Relaxed point defects in HfZrO4 (P21212)

Each is one defect in a periodic cell, named by the atoms that it adds and removes. Nearby atoms may have rearranged, and its site needn't be the most stable one. Unless it was free, the lattice is the bulk crystal's, which may come from another functional.

One Hf vacancy (Hf15O64Zr16, charge -4), loosely relaxed in r2SCAN:
95
Lattice="-9.8898 0 5.7366 -9.8898 0 -5.7366 0 -10.4584 5.7366" pbc="T T T"
O -8.62 -1.031 -3.661
Zr -9.91 -2.502 -3.395
Zr -12.339 -0.021 -2.531
O -8.531 -3.523 -2.031
O -11.215 -1.692 -1.979
O -6.293 -1.701 -2.032
O -8.538 -6.118 -0.801
O -11.252 -4.306 -0.775
O -6.3 -4.308 -0.826
O -13.468 -0.912 -0.79
O -8.528 -0.901 -0.817
O -3.616 -0.908 -0.8
Hf -7.439 -2.608 -0.454
Hf -12.336 -2.591 -0.391
Hf -14.836 -5.229 0.408
Hf -9.866 -5.197 0.43
Hf -4.945 -5.229 0.362
Hf -14.8 -0.001 0.417
Hf -9.891 0 0.371
Hf -4.982 0.001 0.417
O -11.027 -6.862 0.806
O -6.048 -6.912 0.779
O -13.702 -3.53 0.802
O -8.756 -3.485 0.818
O -3.843 -3.545 0.779
O -15.921 -1.703 0.791
O -10.992 -1.698 0.823
O -6.077 -1.726 0.79
O -8.572 -8.56 0.967
O -1.322 -1.896 0.969
O -6 -9.562 2.038
O -13.731 -6.141 2.029
O -3.843 -6.095 2.025
O -6.046 -4.362 2.026
O -15.939 -4.318 2.029
O -10.984 -4.264 2.047
O -13.73 -0.88 2.045
O -8.777 -0.875 1.983
O -3.892 -0.894 2.039
O -11.162 -9.426 2.077
O -8.845 -6.027 2.084
O -1.046 -4.428 2.083
Zr -9.868 -7.955 2.34
Zr -4.945 -7.823 2.446
Zr -4.947 -2.635 2.447
Zr -14.861 -7.872 2.475
Zr -14.811 -2.586 2.475
Zr -9.844 -2.562 2.53
Zr -7.444 -10.439 3.203
Zr -12.323 -5.251 3.236
Zr -17.349 -5.207 3.236
Zr -7.422 -5.251 3.272
Zr -2.468 -5.208 3.272
Zr -7.479 -0.063 3.373
O -13.487 -8.756 3.702
O -3.641 -8.701 3.693
O -6.347 -6.99 3.687
O -16.184 -6.897 3.68
O -11.249 -6.936 3.705
O -1.38 -6.898 3.704
O -13.487 -3.56 3.679
O -8.509 -3.56 3.703
O -3.541 -3.467 3.685
O -11.301 -1.751 3.685
O -6.248 -1.757 3.695
O -8.564 -8.764 3.756
O -1.396 -9.394 4.748
O -8.498 -1.066 4.743
O -16.166 -9.55 4.936
O -11.254 -9.555 4.92
O -6.314 -9.546 4.946
O -13.48 -6.147 4.91
O -3.614 -6.122 4.918
O -11.243 -4.339 4.936
O -6.277 -4.333 4.918
O -8.529 -6.151 4.961
Hf -17.318 -7.859 5.331
Hf -7.444 -7.865 5.345
Hf -2.449 -7.869 5.346
Hf -12.343 -7.848 5.283
Hf -12.352 -2.598 5.329
Hf -7.443 -2.587 5.346
Hf -9.913 -5.26 6.166
O -3.861 -8.753 6.527
O -13.705 -8.732 6.526
O -6.081 -6.927 6.539
O -8.755 -3.596 6.542
O -8.789 -8.76 6.558
O -11.025 -6.972 6.554
O -11.003 -9.583 7.721
O -6.052 -9.578 7.782
O -8.797 -6.194 7.783
Zr -9.936 -7.896 8.265
Zr -12.302 -10.397 9.11
O -8.479 -8.707 9.42

One Zr vacancy (Hf16O64Zr15, charge -4), loosely relaxed in r2SCAN:
95
Lattice="-9.8898 0 5.7366 -9.8898 0 -5.7366 0 -10.4584 5.7366" pbc="T T T"
O -8.785 -0.96 -3.714
Zr -9.924 -2.628 -3.294
O -8.507 -3.51 -2.074
O -11.269 -1.732 -2.043
O -6.311 -1.719 -2.041
O -8.575 -6.168 -0.856
O -11.23 -4.295 -0.827
O -6.319 -4.333 -0.8
O -13.509 -0.952 -0.788
O -8.55 -0.936 -0.821
O -3.57 -0.894 -0.801
Hf -12.337 -2.619 -0.389
Hf -7.425 -2.607 -0.432
Hf -14.849 -5.246 0.405
Hf -4.949 -5.209 0.42
Hf -4.94 -0.019 0.421
Hf -9.893 -10.362 0.496
Hf -9.886 -5.326 0.495
O -8.607 -8.899 0.751
O -6.038 -6.924 0.81
O -11.169 -6.789 0.752
O -13.707 -3.538 0.807
O -3.819 -3.506 0.807
O -8.813 -3.433 0.754
O -1.075 -1.796 0.754
O -15.96 -1.689 0.807
O -6.07 -1.722 0.807
O -11.014 -1.643 0.798
O -11.137 -9.749 1.915
O -8.641 -5.936 1.917
O -6.007 -9.56 2.044
O -13.769 -6.128 2.043
O -3.836 -6.099 2.046
O -1.107 -4.372 2.023
O -15.94 -4.333 2.044
O -10.993 -4.267 2.022
O -13.726 -0.896 2.043
O -8.78 -0.856 2.024
O -6.025 -4.325 2.06
O -3.862 -0.904 2.06
Zr -9.854 -2.6 2.441
Zr -14.865 -7.842 2.462
Zr -4.911 -7.843 2.462
Zr -14.834 -2.614 2.485
Zr -4.944 -2.614 2.498
Zr -7.482 -10.383 3.236
Zr -12.296 -5.305 3.235
Zr -12.33 -10.407 3.258
Zr -7.446 -5.279 3.26
Zr -17.328 -5.241 3.257
Zr -2.453 -5.23 3.307
Zr -7.433 -0.001 3.306
O -13.479 -8.714 3.698
O -3.558 -8.744 3.69
O -6.297 -6.971 3.698
O -1.393 -6.963 3.697
O -16.217 -6.941 3.69
O -13.465 -3.509 3.694
O -8.507 -3.495 3.693
O -3.567 -3.51 3.708
O -11.27 -1.718 3.664
O -6.319 -1.718 3.709
O -8.477 -8.848 3.844
O -11.297 -6.837 3.847
O -6.239 -9.57 4.94
O -16.149 -9.525 4.912
O -1.313 -9.519 4.881
O -3.629 -6.16 4.911
O -13.539 -6.115 4.94
O -11.228 -4.291 4.916
O -6.267 -4.275 4.95
O -8.548 -0.931 4.911
O -11.282 -9.565 4.964
O -8.495 -6.12 4.963
Hf -7.46 -7.901 5.264
Hf -12.317 -7.784 5.263
Hf -12.352 -2.618 5.305
Hf -7.439 -2.608 5.347
Hf -17.324 -7.836 5.38
Hf -2.452 -7.849 5.383
Hf -14.817 -10.44 6.141
Hf -9.864 -10.419 6.101
Hf -9.914 -5.268 6.101
O -3.85 -8.762 6.546
O -13.706 -8.748 6.543
O -6.072 -6.938 6.543
O -8.764 -3.584 6.535
O -8.759 -8.743 6.596
O -11.018 -6.943 6.596
O -10.971 -9.56 7.77
O -6.05 -9.586 7.784
O -8.807 -6.126 7.77
Zr -9.889 -7.843 8.238
Zr -12.339 -10.446 8.993
O -8.493 -8.724 9.433

One interstitial O atom (Hf16O65Zr16, charge -2), loosely relaxed in r2SCAN:
97
Lattice="-9.8898 0 5.7366 -9.8898 0 -5.7366 0 -10.4584 5.7366" pbc="T T T"
Zr -9.851 -2.651 -3.298
O -11.292 -1.818 -2.071
O -6.36 -1.68 -2.084
O -8.51 -3.544 -2.028
O -13.431 -0.888 -0.865
O -8.578 -0.925 -0.891
O -8.485 -6.121 -0.779
O -11.212 -4.302 -0.768
O -6.271 -4.308 -0.786
O -3.602 -0.908 -0.82
Hf -12.365 -2.596 -0.405
Hf -7.378 -2.597 -0.448
Hf -14.832 -5.211 0.396
Hf -9.82 -5.181 0.44
Hf -14.779 -0.005 0.362
Hf -9.891 -10.447 0.487
Hf -4.932 -5.218 0.477
O -15.798 -1.733 0.739
O -8.75 -8.741 0.773
O -6.053 -6.926 0.844
O -10.962 -6.799 0.816
O -13.668 -3.548 0.848
O -8.713 -3.469 0.835
O -3.82 -3.506 0.838
O -10.997 -1.69 0.797
O -6.07 -1.705 0.82
O -1.163 -1.66 0.858
O -11.526 -9.124 1.494
O -18.266 -1.322 1.6
O -6.084 -9.575 2.02
O -13.703 -0.875 2.014
O -8.772 -0.863 1.983
O -3.811 -0.858 2.025
O -13.731 -6.132 2.07
O -8.779 -6.118 2.097
O -3.847 -6.136 2.096
O -1.091 -4.361 2.091
O -15.917 -4.302 2.07
O -10.939 -4.29 2.082
O -6.018 -4.309 2.098
Zr -9.938 -7.926 2.419
Zr -14.823 -7.868 2.459
Zr -4.965 -7.888 2.529
Zr -14.834 -2.57 2.48
Zr -9.849 -2.574 2.502
Zr -4.92 -2.558 2.535
O -9.874 -10.226 2.63
Zr -12.126 -10.44 3.114
Zr -7.659 -10.428 3.14
Zr -17.292 -5.257 3.239
Zr -12.347 -5.212 3.25
Zr -7.422 -5.185 3.346
Zr -7.425 -0.003 3.267
Zr -2.466 -5.29 3.371
O -13.406 -8.763 3.639
O -3.539 -8.75 3.725
O -8.384 -8.542 3.666
O -16.179 -6.946 3.719
O -11.244 -6.935 3.707
O -13.456 -3.497 3.717
O -11.278 -1.739 3.705
O -6.335 -1.699 3.74
O -1.35 -6.992 3.765
O -6.223 -6.864 3.782
O -3.603 -3.555 3.752
O -8.519 -3.458 3.759
O -1.231 -9.571 4.79
O -8.627 -0.873 4.831
O -6.347 -9.573 4.88
O -16.158 -9.537 4.914
O -11.222 -9.534 4.872
O -3.531 -6.175 5.024
O -13.484 -6.134 4.954
O -8.525 -6.13 4.978
O -11.269 -4.322 4.967
O -6.337 -4.247 5.021
Hf -12.389 -7.855 5.295
Hf -17.26 -7.828 5.335
Hf -7.387 -7.846 5.346
Hf -12.379 -2.611 5.341
Hf -2.374 -7.959 5.495
Hf -7.511 -2.502 5.501
Hf -9.889 -10.455 6.113
Hf -4.994 -10.45 6.101
Hf -9.937 -5.302 6.152
O -4.032 -8.687 6.433
O -8.776 -8.76 6.523
O -13.711 -8.746 6.548
O -8.813 -3.667 6.543
O -11.052 -6.99 6.571
O -6.108 -6.86 6.611
O -10.998 -9.584 7.711
O -6.071 -9.568 7.751
O -8.827 -6.165 7.815
Zr -9.913 -7.886 8.245
Zr -12.335 -10.446 8.997
O -8.466 -8.703 9.419

One interstitial O atom (Hf16O65Zr16, charge -1, atomic moments summing to 0.9 μB), loosely relaxed in r2SCAN:
97
Lattice="-9.8898 0 5.7366 -9.8898 0 -5.7366 0 -10.4584 5.7366" pbc="T T T"
Hf -9.885 -0.013 -5.321
O -8.457 -1.198 -3.961
Zr -9.854 -2.635 -3.276
Zr -12.24 -0.001 -2.534
O -11.288 -1.807 -2.051
O -8.507 -3.54 -2.022
O -6.311 -1.676 -2.048
O -8.584 -0.917 -0.907
O -8.495 -6.13 -0.788
O -11.214 -4.307 -0.782
O -6.275 -4.299 -0.799
O -13.441 -0.9 -0.85
O -3.585 -0.904 -0.812
Hf -12.353 -2.612 -0.396
Hf -7.39 -2.595 -0.437
Hf -14.824 -5.228 0.394
Hf -9.826 -5.183 0.422
Hf -4.937 -5.22 0.441
Hf -4.971 -0.003 0.38
O -8.778 -8.756 0.781
O -6.052 -6.93 0.835
O -10.966 -6.816 0.802
O -13.677 -3.552 0.84
O -8.715 -3.483 0.833
O -3.819 -3.513 0.828
O -15.845 -1.718 0.765
O -10.994 -1.693 0.805
O -6.074 -1.701 0.821
O -1.133 -1.682 0.833
O -11.605 -9.102 1.614
O -6.037 -9.567 2.027
O -13.703 -0.892 2.011
O -8.768 -0.871 1.996
O -3.829 -0.875 2.031
O -13.725 -6.132 2.057
O -8.784 -6.132 2.079
O -3.835 -6.127 2.068
O -1.081 -4.35 2.073
O -15.917 -4.314 2.053
O -10.944 -4.297 2.065
O -6.022 -4.325 2.073
Zr -9.939 -7.887 2.432
O -10.145 -10.143 2.519
Zr -14.826 -7.856 2.473
Zr -4.932 -7.855 2.516
Zr -14.825 -2.593 2.473
Zr -9.852 -2.582 2.497
Zr -4.927 -2.591 2.517
Zr -7.506 -10.43 3.181
Zr -17.291 -5.25 3.245
Zr -2.454 -5.265 3.329
Zr -12.345 -5.212 3.251
Zr -7.416 -5.209 3.312
Zr -7.408 -0.004 3.262
O -13.456 -8.76 3.701
O -3.534 -8.743 3.72
O -8.409 -8.615 3.665
O -1.352 -6.977 3.745
O -16.188 -6.949 3.721
O -11.246 -6.934 3.712
O -13.447 -3.498 3.711
O -8.504 -3.481 3.739
O -3.592 -3.55 3.743
O -11.261 -1.725 3.708
O -6.324 -1.712 3.729
O -6.242 -6.889 3.76
O -1.25 -9.553 4.819
O -6.319 -9.565 4.897
O -16.171 -9.545 4.929
O -11.232 -9.528 4.905
O -13.482 -6.13 4.939
O -8.586 -0.907 4.872
O -3.54 -6.176 4.988
O -8.522 -6.135 4.96
O -11.25 -4.318 4.951
O -6.311 -4.271 4.982
Hf -17.278 -7.836 5.342
Hf -12.38 -7.84 5.32
Hf -7.393 -7.843 5.341
Hf -12.367 -2.614 5.34
Hf -2.397 -7.912 5.439
Hf -7.457 -2.563 5.439
Hf -14.786 -10.456 6.109
Hf -9.885 -10.454 6.12
Hf -9.912 -5.276 6.149
O -8.767 -8.761 6.528
O -3.975 -8.698 6.458
O -8.781 -3.622 6.549
O -13.696 -8.753 6.563
O -11.032 -6.962 6.569
O -6.093 -6.883 6.592
O -10.987 -9.578 7.73
O -6.056 -9.565 7.76
O -8.807 -6.155 7.801
Zr -9.9 -7.874 8.235
Zr -12.343 -10.451 8.989
O -8.476 -8.722 9.428

One interstitial O atom (Hf16O65Zr16, charge -3, atomic moments summing to 0.8 μB), loosely relaxed in r2SCAN:
97
Lattice="-9.8898 0 5.7366 -9.8898 0 -5.7366 0 -10.4584 5.7366" pbc="T T T"
Zr -9.858 -2.626 -3.302
O -11.275 -1.834 -2.06
O -6.356 -1.686 -2.09
O -8.509 -3.539 -2.034
O -13.432 -0.886 -0.861
O -8.569 -0.93 -0.894
O -8.493 -6.125 -0.767
O -6.277 -4.312 -0.781
O -3.585 -0.884 -0.82
O -11.22 -4.318 -0.747
Hf -12.351 -2.585 -0.417
Hf -7.382 -2.6 -0.45
Hf -14.83 -5.21 0.392
Hf -14.769 -0.001 0.356
Hf -9.872 -0.003 0.384
Hf -9.895 -10.447 0.465
Hf -9.827 -5.206 0.476
Hf -4.943 -5.208 0.497
O -15.794 -1.729 0.73
O -8.725 -8.776 0.779
O -10.988 -6.825 0.826
O -13.673 -3.541 0.839
O -8.722 -3.473 0.827
O -3.819 -3.499 0.842
O -10.991 -1.695 0.809
O -6.072 -1.702 0.808
O -1.135 -1.692 0.829
O -6.059 -6.923 0.85
O -11.532 -9.23 1.351
O -18.248 -1.326 1.576
O -6.077 -9.576 2.023
O -13.701 -0.874 2.007
O -8.76 -0.874 1.988
O -3.827 -0.841 2.006
O -13.749 -6.11 2.076
O -8.804 -6.085 2.124
O -3.852 -6.129 2.111
O -1.087 -4.358 2.099
O -15.923 -4.301 2.072
O -10.957 -4.282 2.087
O -6.022 -4.296 2.107
Zr -10.018 -8.009 2.425
Zr -14.827 -7.858 2.453
Zr -4.961 -7.887 2.526
Zr -14.834 -2.571 2.466
Zr -9.848 -2.581 2.502
Zr -4.895 -2.526 2.534
O -9.879 -10.292 2.62
Zr -12.056 -10.356 3.127
Zr -7.655 -10.43 3.132
Zr -17.302 -5.252 3.24
Zr -12.354 -5.211 3.269
Zr -7.432 -5.193 3.34
Zr -7.419 -0.004 3.268
Zr -2.461 -5.278 3.38
O -13.417 -8.72 3.646
O -3.531 -8.755 3.712
O -8.412 -8.572 3.676
O -16.184 -6.94 3.721
O -11.264 -6.881 3.748
O -13.466 -3.478 3.722
O -11.278 -1.744 3.697
O -6.326 -1.694 3.737
O -1.348 -6.981 3.765
O -6.234 -6.878 3.773
O -3.603 -3.551 3.752
O -8.52 -3.459 3.762
O -1.178 -9.553 4.709
O -8.622 -0.883 4.808
O -6.346 -9.577 4.879
O -16.153 -9.534 4.915
O -11.237 -9.547 4.977
O -3.538 -6.179 5.021
O -13.492 -6.106 4.979
O -8.524 -6.134 4.99
O -11.268 -4.302 4.98
O -6.338 -4.248 5.025
Hf -7.393 -7.856 5.337
Hf -17.264 -7.831 5.342
Hf -12.379 -7.842 5.287
Hf -12.385 -2.602 5.342
Hf -2.368 -7.983 5.464
Hf -7.512 -2.504 5.5
Hf -4.978 -10.448 6.115
Hf -9.938 -5.303 6.156
O -4.041 -8.66 6.421
O -8.766 -8.761 6.538
O -13.717 -8.733 6.547
O -8.8 -3.679 6.548
O -11.053 -6.984 6.59
O -6.119 -6.855 6.602
O -10.987 -9.59 7.712
O -6.075 -9.559 7.749
O -8.831 -6.169 7.826
Zr -9.918 -7.895 8.256
Zr -12.324 -10.455 8.982
O -8.453 -8.699 9.419

One interstitial Hf atom (Hf17O64Zr16, charge +4), loosely relaxed in r2SCAN:
97
Lattice="-9.8898 0 5.7366 -9.8898 0 -5.7366 0 -10.4584 5.7366" pbc="T T T"
O -8.692 -0.83 -3.57
Zr -9.845 -2.635 -3.207
Zr -12.302 -0.046 -2.5
O -8.464 -3.501 -1.998
O -11.166 -1.705 -1.978
O -6.29 -1.736 -1.948
Zr -7.421 -0.009 -1.879
O -8.611 -6.082 -0.924
O -6.258 -4.381 -0.871
O -11.218 -4.344 -0.854
O -13.402 -1.015 -0.907
O -3.603 -0.902 -0.819
O -8.556 -1.033 -0.607
Hf -12.303 -2.696 -0.399
Hf -7.356 -2.773 -0.27
Hf -0.38 -0.1 0.2
Hf -4.936 -5.281 0.387
Hf -14.806 -5.205 0.393
Hf -9.928 -5.242 0.401
Hf -9.966 -0.002 0.491
O -8.752 -8.896 0.687
O -15.991 -1.557 0.707
O -11.017 -6.952 0.807
O -6.108 -6.958 0.813
O -3.828 -3.58 0.822
O -13.724 -3.489 0.804
O -8.773 -3.593 0.9
O -11.073 -1.708 0.917
O -6.069 -1.662 0.853
O -1.205 -1.745 0.907
O -10.984 -9.613 1.914
O -8.766 -6.262 1.93
O -6.112 -4.292 1.927
O -15.973 -4.195 1.923
O -13.746 -0.859 1.947
O -13.719 -6.101 2.009
O -3.908 -6.139 2.037
O -11.01 -4.338 2.015
O -1.046 -4.316 2.038
O -3.818 -0.933 2.037
O -8.851 -0.911 2.123
O -6.14 -9.636 2.155
Zr -9.906 -7.902 2.465
Zr -14.77 -7.827 2.512
Zr -5.003 -7.821 2.517
Zr -14.829 -2.57 2.482
Zr -9.96 -2.618 2.538
Zr -4.952 -2.641 2.494
Zr -7.45 -5.276 3.138
Zr -17.29 -5.172 3.14
Zr -2.479 -5.223 3.189
Zr -7.415 0 3.178
Zr -12.359 -5.233 3.256
O -3.669 -8.745 3.74
O -11.272 -6.989 3.666
O -16.215 -6.918 3.69
O -6.379 -6.95 3.721
O -1.411 -6.93 3.682
O -13.438 -3.458 3.666
O -8.515 -3.53 3.704
O -3.539 -3.511 3.688
O -6.346 -1.71 3.701
O -13.531 -8.873 3.832
O -8.541 -8.727 3.765
O -11.147 -1.53 3.905
O -1.432 -9.411 4.813
O -6.227 -4.365 4.802
O -11.224 -9.552 4.904
O -13.481 -6.176 4.882
O -8.573 -6.069 4.872
O -3.623 -6.1 4.877
O -11.237 -4.268 4.879
O -16.221 -9.571 5.086
O -6.279 -9.427 5.116
O -8.509 -0.893 5.089
Hf -17.362 -7.65 5.211
Hf -7.364 -2.804 5.234
Hf -12.305 -7.825 5.331
Hf -2.537 -7.746 5.332
Hf -12.426 -2.64 5.347
Hf -7.483 -7.692 5.442
Hf -14.485 -10.397 5.992
Hf -9.903 -5.179 6.125
Hf -4.875 -10.452 6.228
O -11.013 -6.878 6.549
Hf -17.322 -10.448 6.605
O -8.776 -8.788 6.577
O -13.652 -8.72 6.616
O -3.777 -8.739 6.626
O -6.068 -6.861 6.612
O -8.733 -3.501 6.564
O -8.739 -6.158 7.677
O -11.032 -9.521 7.764
O -5.989 -9.542 7.854
Zr -9.897 -7.814 8.222
Zr -12.425 -10.402 8.984
O -8.491 -8.743 9.424

One interstitial Hf atom (Hf17O64Zr16, charge +3, atomic moments summing to 0.8 μB), loosely relaxed in r2SCAN:
97
Lattice="-9.8898 0 5.7366 -9.8898 0 -5.7366 0 -10.4584 5.7366" pbc="T T T"
Hf -10.254 -0.136 -5.45
O -8.865 -0.865 -3.652
Zr -9.881 -2.642 -3.203
Zr -12.335 -0.034 -2.486
Zr -7.422 -0.001 -2.054
O -8.484 -3.51 -2.006
O -6.3 -1.751 -1.982
O -11.211 -1.706 -1.983
O -8.603 -6.09 -0.906
O -6.28 -4.368 -0.851
O -13.424 -0.985 -0.873
O -11.225 -4.33 -0.844
O -3.615 -0.908 -0.823
O -8.564 -1.017 -0.649
Hf -12.32 -2.674 -0.396
Hf -7.381 -2.718 -0.309
Hf -4.943 -5.269 0.388
Hf -14.808 -5.218 0.395
Hf -9.922 -5.232 0.399
Hf -9.931 -0.006 0.464
O -8.729 -8.875 0.717
O -16.005 -1.574 0.728
O -6.094 -6.951 0.821
O -11.008 -6.946 0.803
O -3.847 -3.565 0.816
O -13.729 -3.499 0.8
O -6.073 -1.672 0.847
O -8.771 -3.577 0.881
O -1.263 -1.771 0.905
O -11.057 -1.707 0.897
O -11.013 -9.589 1.94
O -8.769 -6.233 1.942
O -15.966 -4.221 1.939
O -13.72 -6.11 2.011
O -3.885 -6.116 2.032
O -11.009 -4.336 2.014
O -6.096 -4.309 1.961
O -1.066 -4.34 2.032
O -13.717 -0.874 1.959
O -3.842 -0.915 2.046
O -5.98 -9.595 2.089
O -8.835 -0.909 2.12
Zr -9.898 -7.891 2.459
Zr -14.783 -7.83 2.503
Zr -4.963 -7.813 2.528
Zr -14.836 -2.573 2.469
Zr -9.947 -2.618 2.517
Zr -4.958 -2.634 2.49
Zr -7.44 -5.282 3.16
Zr -17.296 -5.17 3.16
Zr -2.477 -5.226 3.21
Zr -12.362 -5.231 3.251
O -8.537 -8.704 3.747
O -3.625 -8.747 3.743
O -11.261 -6.971 3.659
O -16.208 -6.915 3.697
O -6.356 -6.943 3.724
O -1.4 -6.94 3.69
O -13.458 -3.478 3.658
O -8.52 -3.534 3.703
O -3.55 -3.508 3.692
O -6.354 -1.717 3.706
O -13.528 -8.842 3.825
O -11.169 -1.583 3.87
O -6.236 -4.362 4.827
O -11.219 -9.546 4.907
O -1.411 -9.453 4.857
O -13.476 -6.162 4.887
O -8.557 -6.082 4.888
O -3.616 -6.118 4.89
O -11.248 -4.285 4.886
O -16.21 -9.565 5.093
O -6.278 -9.439 5.084
O -8.519 -0.894 5.093
Hf -17.347 -7.658 5.228
Hf -7.38 -2.796 5.24
Hf -12.285 -7.812 5.317
Hf -2.519 -7.773 5.337
Hf -12.447 -2.648 5.324
Hf -7.459 -7.737 5.421
Hf -14.488 -10.344 6.051
Hf -9.897 -5.188 6.125
Hf -4.911 -10.449 6.199
O -10.995 -6.892 6.547
O -8.771 -8.782 6.578
O -13.591 -8.69 6.623
O -3.79 -8.744 6.617
O -6.069 -6.875 6.607
O -8.747 -3.506 6.563
Hf -17.317 -10.45 6.661
O -8.748 -6.146 7.701
O -11.003 -9.537 7.778
O -6.003 -9.545 7.853
Zr -9.887 -7.821 8.222
Zr -7.417 -10.457 8.943
Zr -12.392 -10.417 8.995
O -8.482 -8.736 9.434

One interstitial Zr atom (Hf16O64Zr17, charge +4), loosely relaxed in r2SCAN:
97
Lattice="-9.8898 0 5.7366 -9.8898 0 -5.7366 0 -10.4584 5.7366" pbc="T T T"
Hf -9.96 -0.102 -5.313
O -8.832 -0.919 -3.664
Zr -9.897 -2.626 -3.167
Zr -12.413 -0.037 -2.504
Zr -7.427 -0.041 -2.468
O -8.471 -3.533 -2.01
O -11.322 -1.714 -2.01
O -6.268 -1.694 -1.912
O -8.621 -6.112 -0.874
O -3.6 -0.99 -0.865
O -6.266 -4.353 -0.801
O -11.248 -4.272 -0.796
O -8.544 -0.974 -0.792
O -13.529 -0.896 -0.8
Hf -7.437 -2.673 -0.362
Hf -12.356 -2.573 -0.362
Hf -7.795 -7.772 -0.201
Hf -14.779 -5.079 0.3
Hf -5.015 -0.168 0.304
Hf -9.957 -5.217 0.418
Hf -9.837 -0.03 0.426
Hf -4.901 -5.043 0.54
Hf -14.892 -0.203 0.542
O -6.048 -6.954 0.677
O -11.031 -6.95 0.845
O -8.857 -8.887 0.941
O -8.773 -3.581 0.88
O -13.682 -3.47 0.892
O -16.031 -1.768 0.948
O -6.107 -1.781 0.89
O -11.017 -1.671 0.878
O -1.157 -1.746 0.883
O -3.76 -3.48 0.951
Zr -14.842 -7.852 1.873
O -8.705 -6.298 1.889
O -11.088 -9.566 2.011
O -13.72 -6.12 1.985
O -15.884 -4.348 2.025
O -3.909 -0.899 2.029
O -6.022 -9.568 2.068
O -3.881 -6.14 2.064
O -10.979 -4.388 2.09
O -6.048 -4.316 2.065
O -1.071 -4.334 2.07
O -13.743 -0.933 2.065
O -8.808 -0.865 2.091
Zr -9.961 -7.904 2.515
Zr -9.896 -2.623 2.503
Zr -4.952 -7.853 2.578
Zr -14.821 -2.674 2.617
Zr -4.976 -2.572 2.62
Zr -17.271 -5.211 3.229
Zr -7.494 -5.229 3.23
Zr -12.299 -0.021 3.237
Zr -12.359 -5.284 3.28
Zr -2.48 -5.209 3.266
O -3.517 -8.765 3.634
O -13.541 -8.68 3.577
O -16.138 -7.023 3.57
O -6.386 -6.942 3.635
O -8.563 -8.792 3.726
O -1.344 -6.916 3.724
O -8.545 -3.508 3.749
O -11.276 -6.995 3.825
O -13.498 -3.652 3.829
O -3.636 -3.555 3.826
O -11.247 -1.742 3.751
O -6.297 -1.592 3.83
O -11.175 -9.592 4.872
O -1.306 -9.568 4.862
O -6.308 -9.522 4.914
Zr -14.845 -7.853 4.861
O -3.596 -6.184 4.912
O -8.604 -6.141 4.851
O -6.304 -4.257 4.867
O -11.249 -4.353 4.951
O -8.546 -0.896 4.952
O -16.185 -9.424 5.074
O -13.503 -6.279 5.068
Hf -7.502 -7.851 5.261
Hf -2.402 -7.855 5.262
Hf -12.336 -2.643 5.362
Hf -7.459 -2.606 5.361
Hf -12.004 -7.926 5.523
Hf -9.833 -5.149 6.158
O -3.812 -8.888 6.359
O -13.745 -8.75 6.413
O -6.092 -6.817 6.357
O -8.758 -8.758 6.586
O -8.748 -3.505 6.618
O -10.935 -6.826 6.672
O -11.074 -9.423 7.645
O -6.071 -9.586 7.726
O -8.703 -6.143 7.741
Zr -9.832 -7.804 8.254
Zr -7.439 -10.417 9.022
O -8.52 -8.708 9.571

One interstitial Zr atom (Hf16O64Zr17, charge +3, atomic moments summing to 0.8 μB), loosely relaxed in r2SCAN:
97
Lattice="-9.8898 0 5.7366 -9.8898 0 -5.7366 0 -10.4584 5.7366" pbc="T T T"
Hf -9.941 -0.074 -5.319
O -8.821 -0.91 -3.671
Zr -9.898 -2.624 -3.19
Zr -12.377 -0.042 -2.514
Zr -7.418 -0.034 -2.466
O -8.492 -3.511 -2.007
O -11.302 -1.736 -2.007
O -6.278 -1.707 -1.939
O -8.679 -6.085 -0.877
O -3.601 -0.973 -0.852
O -11.267 -4.287 -0.792
O -6.28 -4.347 -0.805
O -8.526 -0.96 -0.791
O -13.515 -0.9 -0.805
Hf -7.431 -2.664 -0.364
Hf -12.363 -2.582 -0.365
Hf -14.801 -5.13 0.333
Hf -4.993 -0.118 0.334
Hf -9.977 -5.205 0.437
Hf -9.816 -0.043 0.44
Hf -4.915 -5.051 0.527
Hf -14.877 -0.196 0.53
O -6.07 -6.943 0.677
O -11.041 -6.942 0.847
O -8.835 -8.846 0.895
O -8.782 -3.565 0.872
O -13.702 -3.482 0.873
O -3.768 -3.484 0.93
O -16.025 -1.763 0.93
O -6.09 -1.767 0.872
O -11.01 -1.686 0.871
O -1.148 -1.728 0.869
O -8.724 -6.249 1.916
O -11.044 -9.564 2.008
O -13.727 -6.101 2.012
O -15.908 -4.343 2.028
O -3.885 -0.905 2.03
O -6.013 -9.575 2.061
Zr -14.843 -7.853 2.067
O -3.888 -6.132 2.058
O -10.997 -4.368 2.097
O -6.052 -4.308 2.061
O -1.082 -4.34 2.064
O -13.739 -0.942 2.061
O -8.792 -0.884 2.097
Zr -9.926 -7.89 2.5
Zr -9.897 -2.624 2.507
Zr -4.951 -7.852 2.55
Zr -14.828 -2.682 2.598
Zr -4.967 -2.566 2.6
Zr -17.308 -5.206 3.221
Zr -7.477 -5.231 3.245
Zr -12.316 -0.018 3.249
Zr -12.365 -5.278 3.293
Zr -2.486 -5.216 3.269
O -3.536 -8.762 3.642
O -13.378 -8.709 3.633
O -16.303 -6.993 3.634
O -6.367 -6.944 3.643
O -8.532 -8.772 3.713
O -1.371 -6.935 3.714
O -8.541 -3.514 3.746
O -11.25 -1.735 3.748
O -11.242 -6.973 3.806
O -13.493 -3.626 3.817
O -3.625 -3.542 3.797
O -6.299 -1.622 3.819
Zr -14.842 -7.854 4.828
O -11.117 -9.622 4.865
O -1.323 -9.564 4.874
O -6.304 -9.53 4.917
O -3.602 -6.176 4.914
O -8.584 -6.143 4.868
O -6.302 -4.275 4.883
O -16.165 -9.452 5.047
O -13.518 -6.254 5.044
O -11.253 -4.341 4.953
O -8.54 -0.908 4.954
Hf -2.44 -7.858 5.294
Hf -7.464 -7.847 5.293
Hf -12.014 -7.973 5.447
Hf -12.34 -2.628 5.362
Hf -7.453 -2.62 5.363
Hf -17.671 -7.73 5.451
Hf -9.852 -5.176 6.153
O -3.819 -8.865 6.404
O -13.723 -8.762 6.415
O -6.087 -6.841 6.404
O -8.752 -8.765 6.584
O -10.958 -6.863 6.631
O -8.756 -3.522 6.606
O -11.061 -9.465 7.662
O -8.748 -6.145 7.742
O -6.065 -9.606 7.751
Zr -9.867 -7.817 8.238
Zr -7.43 -10.429 9.032
O -8.55 -8.732 9.544
